Relaxed point defects in AlSbO4 (I41md)

Each is one defect in a periodic cell, named by the atoms that it adds and removes. Nearby atoms may have rearranged, and its site needn't be the most stable one. Unless it was free, the lattice is the bulk crystal's, which may come from another functional.

One O vacancy (Al16O63Sb16, charge +1, atomic moments summing to 0.7 μB), loosely relaxed in r2SCAN:
95
Lattice="6.4175 -6.4175 5.9514 6.4175 6.4175 5.9514 -6.4175 -6.4175 5.9514" pbc="T T T"
O 1.197 0.069 1.428
O 0.002 -1.96 2.952
O 3.181 -1.268 3.04
O 3.196 1.277 3.047
Al 3.199 3.2 2.984
O -1.975 -3.195 4.458
O 1.979 -3.196 4.457
O 4.407 -3.192 4.461
O 1.273 0.017 4.53
Al 3.205 0.001 4.464
O 4.435 3.19 4.463
Sb 0.002 -3.172 4.552
Al 0.002 -6.4 5.968
O -3.199 -5.185 5.95
O 3.202 -5.185 5.95
O 0.002 -4.461 6.03
Sb -3.195 -3.199 6.031
Sb 3.198 -3.2 6.031
O 0.002 -1.916 6.04
O 3.21 -1.219 5.955
Al 0.002 0.003 5.956
Al 6.419 -0.003 5.962
O 3.211 1.216 5.955
O 6.419 1.887 6.034
Sb 3.214 3.203 6.039
O 6.419 4.374 6.027
O 6.419 -1.962 6.067
O -1.221 -6.431 7.444
O 1.224 -6.43 7.445
O 5.224 -6.349 7.378
Al 0.001 -3.203 7.441
O 1.225 -0.021 7.447
Sb -3.206 -6.409 7.516
Sb 3.21 -6.41 7.516
O -1.95 -3.201 7.526
O 1.952 -3.201 7.526
O 4.536 -3.24 7.482
Sb 3.21 -0.001 7.532
O 5.202 -0.018 7.458
O 7.636 -0.018 7.459
O 4.494 3.192 7.515
Al 6.419 3.164 7.452
Al 6.418 -2.998 7.583
O 0.002 -8.435 8.949
O 0.001 -4.461 8.899
O 6.418 -4.382 8.923
Al 3.221 -3.218 8.935
O 6.419 2.011 8.937
Al 3.222 3.209 8.923
Al 9.616 3.209 8.923
O 3.24 -7.685 8.992
Sb 0.002 -6.454 9.015
Sb 6.419 -6.382 8.999
O 3.224 -5.14 8.998
O 0.002 -2.001 8.955
O 6.419 -1.927 9.019
O 3.214 -1.281 9.014
O 9.624 -1.281 9.014
Sb 0.001 -0.007 9.014
Sb 6.419 0.049 9.041
O 3.204 1.273 9.013
O 9.634 1.273 9.013
O 2.014 -9.61 10.412
Al 3.216 -6.416 10.415
O 1.985 -3.228 10.415
O 4.434 -3.21 10.422
O 8.404 -3.21 10.421
Al 3.226 0.005 10.425
Al 9.613 0.005 10.424
Sb 0.002 -9.669 10.489
O -1.274 -6.433 10.495
O 1.277 -6.433 10.495
O 5.148 -6.4 10.481
Sb 0.002 -3.296 10.478
Sb 6.419 -3.212 10.544
O 1.252 0.036 10.54
O 5.142 0.023 10.512
O 7.696 0.024 10.512
O 3.21 -7.636 11.907
O 3.21 -5.201 11.907
O 3.186 -1.221 11.901
O 9.652 -1.221 11.901
Al 0.002 -0.281 11.9
O 6.419 -4.495 11.999
Sb 3.206 -3.214 11.991
O 6.419 -1.929 12.001
O 1.883 -9.659 13.433
O 5.195 -6.439 13.398
Al 6.419 -3.211 13.402
Sb 3.211 -6.419 13.483
O 1.927 -3.225 13.467
O 4.479 -3.201 13.469
O 8.36 -3.201 13.469
O 6.419 -4.458 14.824
O 5.17 -6.379 16.493

One interstitial Sb atom (Al16O64Sb17, charge +5), loosely relaxed in r2SCAN:
97
Lattice="6.4175 -6.4175 5.9514 6.4175 6.4175 5.9514 -6.4175 -6.4175 5.9514" pbc="T T T"
O 1.222 0.225 1.491
Sb 1.574 -1.656 1.553
O 3.024 -1.139 2.829
O 0.122 -1.905 2.896
O 3.241 1.389 3.216
O 2.026 -3.184 4.394
O -1.95 -3.148 4.432
O 4.453 -3.137 4.473
O 1.217 0.028 4.513
Al 3.161 0.035 4.527
O 4.488 3.297 4.543
Sb 0.029 -3.218 4.586
O -3.198 -5.161 5.847
Al 6.285 -6.134 5.906
O 3.237 -5.181 5.943
O 3.156 -1.201 5.945
O 0.028 -4.503 6.021
O 6.38 -4.376 6.032
Sb 3.211 -3.188 6.045
O 0.014 -1.942 6.043
O 6.445 -1.901 6.036
Al 6.392 -0.063 5.951
O 3.2 1.243 5.962
O 6.352 1.836 5.954
O 6.532 4.34 6.25
O -1.143 -6.439 7.43
O 1.233 -6.395 7.444
O 5.213 -6.396 7.439
Al 0.043 -3.24 7.446
Al 6.414 -3.133 7.436
Al 6.017 2.766 7.409
Sb 3.187 -6.387 7.528
O -1.93 -3.373 7.505
O 1.934 -3.228 7.518
O 4.484 -3.15 7.512
O 1.199 0.024 7.456
Sb 3.178 0.012 7.535
O 7.63 0.047 7.464
O 5.18 0.062 7.455
O 4.368 3.203 7.549
Sb -2.944 -5.95 7.552
Al 3.138 -9.618 8.941
O 0.028 -8.404 8.902
O 0.013 -4.459 8.931
O 6.407 -4.337 8.926
Al 3.205 -3.182 8.902
O 6.466 -1.97 8.911
O 3.199 -7.679 8.992
Sb 0.062 -6.441 9.034
O 3.258 -5.128 9.027
Al 9.656 -3.132 8.955
O 0.025 -2.01 8.951
O 3.152 -1.27 9.015
O 9.64 -1.31 9.011
Sb -0.009 -0.012 9.029
Sb 6.397 -0.031 9.037
O 9.677 1.169 9.049
O 3.176 1.283 9.02
O 6.393 1.983 8.963
Sb 6.239 -6.222 9.114
O 4.492 -3.13 10.341
O 1.993 -9.608 10.417
O -1.314 -6.507 10.428
Al 3.162 -6.448 10.412
O 8.426 -3.175 10.401
Al 3.166 0.003 10.377
Sb 0.022 -9.562 10.486
O 1.281 -6.423 10.524
Sb 0.045 -3.257 10.474
O 2.035 -3.216 10.495
Sb 6.477 -3.136 10.508
O 5.111 -0.059 10.524
Al 9.616 -0.06 10.452
O 7.695 -0.014 10.488
O 5.072 -6.461 10.576
O 1.226 -0.023 10.577
O 3.19 -7.636 11.911
O 3.23 -5.257 11.909
O 6.357 -4.467 11.944
Sb 3.449 -3.365 11.913
O 9.617 -1.219 11.938
Al 6.474 -0.006 11.894
Sb 3.227 -9.562 11.952
Al 6.404 -6.425 11.956
Sb 9.566 -3.193 11.985
O 6.42 -1.923 12.008
O 3.032 -1.283 12.11
O 5.18 -6.445 13.417
Al 6.462 -3.234 13.403
O 1.975 -9.684 13.453
Sb 3.193 -6.475 13.493
O 2.061 -3.473 13.492
O 4.532 -3.243 13.51
O 8.315 -3.231 13.467
O 6.398 -4.438 14.923
Al 3.394 -3.494 14.962
O 5.124 -6.469 16.468
